Relaxed structures: Cmmm Nb5B6(010) on P63/mmc InGaO3(10-10)

4 cells of Nb5B6(010) on 1 of InGaO3(10-10), with [001] along [1-210]; the film is strained by +0.7% and −4.6% in the plane and +1.0% along its normal. The learned potential PET-MAD placed the film on the substrate, for up to three pairs of terminations. DFT then relaxed up to 6 Å on each side of the interface, with the rest of the substrate held and the rest of the film rigid, and the same atoms of each slab alone.

The interface (48 B, 14 Ga, 14 In, 40 Nb and 42 O atoms), relaxed in r2SCAN+rVV10:
158
Lattice="3.3215 0 0 0 12.0271 0 0 0 56" pbc="T T F"
O 1.665 1.183 6.993
O 1.665 4.82 6.986
Ga 1.663 3.003 7.336
In 0.003 0.187 8.032
In 0.003 5.812 8.029
O 3.321 9.025 8.124
O 0.002 3.008 8.223
O 1.663 6.902 8.855
Ga 1.66 9.018 8.878
O 1.664 11.135 8.862
O 0.002 1.067 10.034
O 0.001 4.945 10.033
Ga 0 3.006 10.112
O 1.66 9.018 10.848
In 1.662 6.059 10.902
In 1.662 11.98 10.904
O 1.661 3.007 10.967
Ga 0 9.019 11.831
O 0.001 7.069 11.864
O 0.001 10.968 11.866
O 1.661 1.052 12.832
Ga 1.661 3.007 12.832
O 1.661 4.962 12.832
In 0 0 13.79
O 0 3.007 13.79
In 0 6.014 13.79
O 0 9.02 13.79
O 1.661 7.065 14.749
Ga 1.661 9.02 14.749
O 1.661 10.976 14.749
O 0 1.052 15.708
Ga 0 3.007 15.708
O 0 4.962 15.708
In 1.661 0 16.667
O 1.661 3.007 16.667
In 1.661 6.014 16.667
O 1.661 9.02 16.667
O 0 7.065 17.626
Ga 0 9.02 17.626
O 0 10.976 17.626
O 1.661 1.052 18.585
Ga 1.661 3.007 18.585
O 1.661 4.962 18.585
In 0 0 19.543
O 0 3.007 19.543
In 0 6.014 19.543
O 0 9.02 19.543
O 1.661 7.065 20.502
Ga 1.661 9.02 20.502
O 1.661 10.976 20.502
O 0 1.059 21.45
O 0 4.955 21.45
Ga 0 3.007 21.506
In 1.661 0.081 22.425
In 1.661 5.933 22.426
O 1.661 9.02 22.381
O 1.661 3.006 22.485
Ga 0 9.02 23.218
O 0 6.967 23.422
O 0 11.073 23.421
O 1.661 1.167 24.37
O 1.661 4.844 24.371
Ga 1.661 3.006 24.663
O 0 9.019 25.021
In 0 0.151 25.392
In 0 5.859 25.393
O 0 3.005 25.947
Ga 1.661 9.018 25.863
O 1.661 7.33 26.42
O 1.661 10.706 26.421
Nb 0 1.61 27.916
Nb 0 4.398 27.916
Nb 0 7.422 27.941
Nb 0 10.613 27.941
B 1.66 0.048 28.849
B 1.66 3.004 28.834
B 1.66 5.96 28.849
B 1.66 9.017 28.802
B 1.66 7.507 29.75
B 1.66 10.527 29.75
B 1.66 1.513 29.761
B 1.661 4.495 29.761
Nb 0 0.006 30.547
Nb 0 6.001 30.547
Nb 0 9.017 30.538
Nb 0 3.004 30.56
Nb 1.66 1.501 32.427
Nb 1.66 4.507 32.427
Nb 1.66 7.513 32.415
Nb 1.66 10.521 32.415
B 3.321 3.003 33.161
B 3.321 6.01 33.161
B 3.321 9.017 33.161
B 3.321 12.024 33.161
B 0 1.501 34.12
B 0 4.508 34.12
B 0 7.514 34.12
B 0 10.521 34.12
Nb 1.662 3.005 35.033
Nb 1.662 6.012 35.033
Nb 1.662 9.019 35.033
Nb 1.662 12.025 35.033
B 0.001 1.5 35.945
B 0.001 4.507 35.945
B 0.001 7.514 35.945
B 0.001 10.521 35.945
B 3.321 3.004 36.904
B 3.321 6.011 36.904
B 3.321 9.018 36.904
B 3.321 12.024 36.904
Nb 1.661 1.501 37.651
Nb 1.661 4.508 37.651
Nb 1.661 7.515 37.651
Nb 1.661 10.522 37.651
Nb 3.32 3.005 39.496
Nb 3.32 6.012 39.496
Nb 3.32 9.018 39.496
Nb 3.32 12.025 39.496
B 1.66 1.501 40.269
B 1.66 4.508 40.269
B 1.66 7.514 40.269
B 1.66 10.521 40.269
B 1.66 3.005 41.287
B 1.66 6.011 41.287
B 1.66 9.018 41.287
B 1.66 12.025 41.287
Nb 3.321 1.501 42.061
Nb 3.321 4.508 42.061
Nb 3.321 7.514 42.061
Nb 3.321 10.521 42.061
Nb 1.66 3.004 43.906
Nb 1.66 6.011 43.906
Nb 1.66 9.018 43.906
Nb 1.66 12.025 43.906
B 3.32 1.5 44.643
B 3.32 4.507 44.643
B 3.32 7.514 44.643
B 3.32 10.521 44.643
B 3.32 3.005 45.594
B 3.32 6.011 45.594
B 3.32 9.018 45.594
B 3.32 12.025 45.594
Nb 1.66 1.501 46.506
Nb 1.66 4.508 46.506
Nb 1.66 7.515 46.506
Nb 1.66 10.522 46.506
B 3.321 3.005 47.418
B 3.321 6.011 47.418
B 3.321 9.018 47.418
B 3.321 12.025 47.418
B 3.319 1.5 48.353
B 3.319 4.506 48.353
B 3.319 7.513 48.353
B 3.319 10.52 48.353
Nb 1.659 3.004 49.079
Nb 1.659 6.011 49.079
Nb 1.659 9.018 49.079
Nb 1.659 12.024 49.079

The strained slab of Cmmm Nb5B6(010) alone (48 B and 40 Nb atoms), relaxed in r2SCAN+rVV10:
88
Lattice="3.3215 0 0 0 12.0271 0 0 0 34.56" pbc="T T F"
Nb 0 1.498 6.704
Nb 0 4.504 6.704
Nb 0 7.511 6.704
Nb 0 10.518 6.704
B 1.661 3.001 7.513
B 1.661 6.008 7.513
B 1.661 9.014 7.513
B 1.661 12.021 7.513
B 1.661 1.498 8.424
B 1.661 4.504 8.424
B 1.661 7.511 8.424
B 1.661 10.518 8.424
Nb 0 3.001 9.249
Nb 0 6.008 9.249
Nb 0 9.014 9.249
Nb 0 12.021 9.249
Nb 1.661 1.498 11.147
Nb 1.661 4.504 11.147
Nb 1.661 7.511 11.147
Nb 1.661 10.518 11.147
B 3.321 3.001 11.879
B 3.321 6.007 11.879
B 3.321 9.014 11.879
B 3.321 12.021 11.879
B 0 1.498 12.838
B 0 4.505 12.838
B 0 7.511 12.838
B 0 10.518 12.838
Nb 1.662 3.002 13.75
Nb 1.662 6.009 13.75
Nb 1.662 9.016 13.75
Nb 1.662 12.023 13.75
B 0.001 1.498 14.662
B 0.001 4.505 14.662
B 0.001 7.511 14.662
B 0.001 10.518 14.662
B 3.321 3.001 15.621
B 3.321 6.008 15.621
B 3.321 9.015 15.621
B 3.321 12.022 15.621
Nb 1.661 1.498 16.368
Nb 1.661 4.505 16.368
Nb 1.661 7.512 16.368
Nb 1.661 10.519 16.368
Nb 3.321 3.002 18.213
Nb 3.321 6.009 18.213
Nb 3.321 9.016 18.213
Nb 3.321 12.023 18.213
B 1.66 1.498 18.986
B 1.66 4.505 18.986
B 1.66 7.511 18.986
B 1.66 10.518 18.986
B 1.66 3.002 20.004
B 1.66 6.008 20.004
B 1.66 9.015 20.004
B 1.66 12.022 20.004
Nb 3.321 1.498 20.779
Nb 3.321 4.505 20.779
Nb 3.321 7.512 20.779
Nb 3.321 10.518 20.779
Nb 1.66 3.002 22.623
Nb 1.66 6.008 22.623
Nb 1.66 9.015 22.623
Nb 1.66 12.022 22.623
B 3.32 1.498 23.36
B 3.32 4.504 23.36
B 3.32 7.511 23.36
B 3.32 10.518 23.36
B 3.32 3.002 24.311
B 3.32 6.008 24.311
B 3.32 9.015 24.311
B 3.32 12.022 24.311
Nb 1.66 1.499 25.223
Nb 1.66 4.505 25.223
Nb 1.66 7.512 25.223
Nb 1.66 10.519 25.223
B 3.321 3.002 26.136
B 3.321 6.009 26.136
B 3.321 9.015 26.136
B 3.321 12.022 26.136
B 3.319 1.497 27.071
B 3.319 4.503 27.071
B 3.319 7.51 27.071
B 3.319 10.517 27.071
Nb 1.659 3.001 27.796
Nb 1.659 6.008 27.796
Nb 1.659 9.015 27.796
Nb 1.659 12.021 27.796

The interface (48 B, 14 Ga, 14 In, 40 Nb and 42 O atoms), relaxed in r2SCAN+rVV10:
158
Lattice="3.3215 0 0 0 12.0271 0 0 0 56" pbc="T T F"
O 1.665 1.183 6.999
O 1.665 4.82 6.991
Ga 1.663 3.003 7.342
In 0.003 0.187 8.037
In 0.003 5.812 8.035
O 3.321 9.025 8.13
O 0.002 3.008 8.229
O 1.663 6.902 8.861
Ga 1.66 9.018 8.884
O 1.664 11.135 8.868
O 0.002 1.067 10.039
O 0.001 4.945 10.039
Ga 0 3.006 10.117
In 1.662 6.059 10.908
O 1.66 9.018 10.854
In 1.662 11.98 10.91
O 1.661 3.007 10.973
Ga 0 9.019 11.837
O 0.001 7.069 11.87
O 0.001 10.968 11.871
O 1.661 1.052 12.837
Ga 1.661 3.007 12.837
O 1.661 4.962 12.837
In 0 0 13.796
O 0 3.007 13.796
In 0 6.014 13.796
O 0 9.02 13.796
O 1.661 7.065 14.755
Ga 1.661 9.02 14.755
O 1.661 10.976 14.755
O 0 1.052 15.714
Ga 0 3.007 15.714
O 0 4.962 15.714
In 1.661 0 16.673
O 1.661 3.007 16.673
In 1.661 6.014 16.673
O 1.661 9.02 16.673
O 0 7.065 17.631
Ga 0 9.02 17.631
O 0 10.976 17.631
O 1.661 1.052 18.59
Ga 1.661 3.007 18.59
O 1.661 4.962 18.59
In 0 0 19.549
O 0 3.007 19.549
In 0 6.014 19.549
O 0 9.02 19.549
O 1.661 7.065 20.508
Ga 1.661 9.02 20.508
O 1.661 10.976 20.508
O 0 1.057 21.457
Ga 0 3.006 21.515
O 0 4.956 21.457
In 1.661 0.077 22.434
In 1.661 5.936 22.434
O 1.66 9.02 22.383
O 1.661 3.006 22.495
Ga 3.321 9.02 23.206
O 0 6.976 23.43
O 0 11.063 23.429
O 1.66 1.153 24.367
O 1.66 4.859 24.367
Ga 1.66 3.006 24.668
O 3.321 9.02 25.015
In 0 0.189 25.413
In 0 5.822 25.414
Ga 1.66 9.018 25.816
O 3.321 3.006 25.877
O 1.66 7.379 26.495
O 1.66 10.658 26.495
Nb 3.321 1.591 27.959
Nb 3.32 4.418 27.959
Nb 3.32 7.435 27.973
Nb 3.32 10.601 27.974
B 1.66 3.004 28.821
B 1.66 9.018 28.836
B 1.66 0.037 28.858
B 1.66 5.972 28.858
B 1.66 1.517 29.705
B 1.66 4.492 29.705
B 1.66 7.505 29.726
B 1.66 10.531 29.726
Nb 3.32 3.004 30.644
Nb 3.32 6.01 30.644
Nb 3.32 9.018 30.64
Nb 3.32 12.026 30.644
B 1.66 1.507 31.567
B 1.66 4.502 31.567
B 1.66 7.511 31.564
B 1.66 10.524 31.564
B 1.66 0.002 32.521
B 1.66 3.004 32.513
B 1.66 6.007 32.521
B 1.66 9.018 32.52
Nb 3.321 1.501 33.268
Nb 3.321 4.508 33.268
Nb 3.321 7.514 33.268
Nb 3.321 10.521 33.268
Nb 1.659 3.005 35.113
Nb 1.659 6.011 35.113
Nb 1.659 9.018 35.113
Nb 1.659 12.025 35.113
B 3.32 1.5 35.886
B 3.32 4.507 35.886
B 3.32 7.514 35.886
B 3.32 10.521 35.886
B 3.32 3.004 36.904
B 3.32 6.011 36.904
B 3.32 9.018 36.904
B 3.32 12.024 36.904
Nb 1.659 1.501 37.678
Nb 1.659 4.507 37.678
Nb 1.659 7.514 37.678
Nb 1.659 10.521 37.678
Nb 3.32 3.004 39.523
Nb 3.32 6.011 39.523
Nb 3.32 9.018 39.523
Nb 3.32 12.024 39.523
B 1.659 1.5 40.269
B 1.659 4.506 40.269
B 1.659 7.513 40.269
B 1.659 10.52 40.269
B 1.66 3.004 41.228
B 1.66 6.011 41.228
B 1.66 9.017 41.228
B 1.66 12.024 41.228
Nb 0.001 1.502 42.141
Nb 0.001 4.508 42.141
Nb 0.001 7.515 42.141
Nb 0.001 10.522 42.141
B 1.661 3.004 43.053
B 1.661 6.01 43.053
B 1.661 9.017 43.053
B 1.661 12.024 43.053
B 1.659 1.5 44.012
B 1.659 4.507 44.012
B 1.659 7.514 44.012
B 1.659 10.521 44.012
Nb 3.321 3.005 44.748
Nb 3.321 6.012 44.748
Nb 3.321 9.019 44.748
Nb 3.321 12.026 44.748
Nb 1.661 1.5 46.599
Nb 1.661 4.507 46.599
Nb 1.661 7.513 46.599
Nb 1.661 10.52 46.599
B 0 3.004 47.383
B 0 6.011 47.383
B 0 9.018 47.383
B 0 12.024 47.383
B 3.32 1.499 48.331
B 3.32 4.506 48.331
B 3.32 7.513 48.331
B 3.32 10.519 48.331
Nb 1.661 3.003 49.124
Nb 1.661 6.01 49.124
Nb 1.661 9.017 49.124
Nb 1.661 12.024 49.124

The strained slab of Cmmm Nb5B6(010) alone (48 B and 40 Nb atoms), relaxed in r2SCAN+rVV10:
88
Lattice="3.3215 0 0 0 12.0271 0 0 0 34.56" pbc="T T F"
Nb 3.32 1.498 6.712
Nb 3.319 4.504 6.711
Nb 3.32 7.511 6.712
Nb 3.319 10.518 6.712
B 1.659 3.001 7.464
B 1.659 6.008 7.464
B 1.659 9.015 7.464
B 1.659 12.021 7.464
B 1.659 1.498 8.359
B 1.659 4.505 8.359
B 1.659 7.511 8.359
B 1.659 10.518 8.359
Nb 3.32 3.001 9.307
Nb 3.32 6.008 9.307
Nb 3.32 9.015 9.307
Nb 3.32 12.022 9.307
B 1.659 1.498 10.225
B 1.659 4.505 10.225
B 1.659 7.511 10.225
B 1.659 10.518 10.225
B 1.659 3.001 11.172
B 1.659 6.008 11.172
B 1.659 9.015 11.173
B 1.659 12.021 11.172
Nb 3.32 1.498 11.939
Nb 3.32 4.505 11.939
Nb 3.32 7.511 11.939
Nb 3.32 10.518 11.939
Nb 1.658 3.002 13.784
Nb 1.658 6.008 13.784
Nb 1.658 9.015 13.784
Nb 1.658 12.022 13.784
B 3.319 1.497 14.556
B 3.319 4.504 14.556
B 3.319 7.511 14.556
B 3.319 10.518 14.556
B 3.319 3.001 15.575
B 3.319 6.008 15.575
B 3.319 9.014 15.575
B 3.319 12.021 15.575
Nb 1.659 1.497 16.349
Nb 1.659 4.504 16.349
Nb 1.659 7.511 16.349
Nb 1.659 10.518 16.349
Nb 3.319 3.001 18.194
Nb 3.319 6.008 18.194
Nb 3.319 9.014 18.194
Nb 3.319 12.021 18.194
B 1.658 1.496 18.94
B 1.658 4.503 18.94
B 1.658 7.51 18.94
B 1.658 10.517 18.94
B 1.659 3.001 19.898
B 1.659 6.007 19.898
B 1.659 9.014 19.898
B 1.659 12.021 19.898
Nb 0 1.498 20.811
Nb 0 4.505 20.811
Nb 0 7.512 20.811
Nb 0 10.519 20.811
B 1.66 3 21.723
B 1.66 6.007 21.723
B 1.66 9.014 21.723
B 1.66 12.021 21.723
B 1.659 1.497 22.682
B 1.659 4.504 22.682
B 1.659 7.511 22.682
B 1.659 10.518 22.682
Nb 3.32 3.002 23.418
Nb 3.32 6.009 23.418
Nb 3.32 9.016 23.418
Nb 3.32 12.022 23.418
Nb 1.66 1.497 25.269
Nb 1.66 4.504 25.269
Nb 1.66 7.51 25.269
Nb 1.66 10.517 25.269
B 3.321 3.001 26.053
B 3.321 6.008 26.053
B 3.321 9.014 26.053
B 3.321 12.021 26.053
B 3.319 1.496 27.001
B 3.319 4.503 27.001
B 3.319 7.509 27.001
B 3.319 10.516 27.001
Nb 1.66 3 27.794
Nb 1.66 6.007 27.794
Nb 1.66 9.014 27.794
Nb 1.66 12.02 27.794
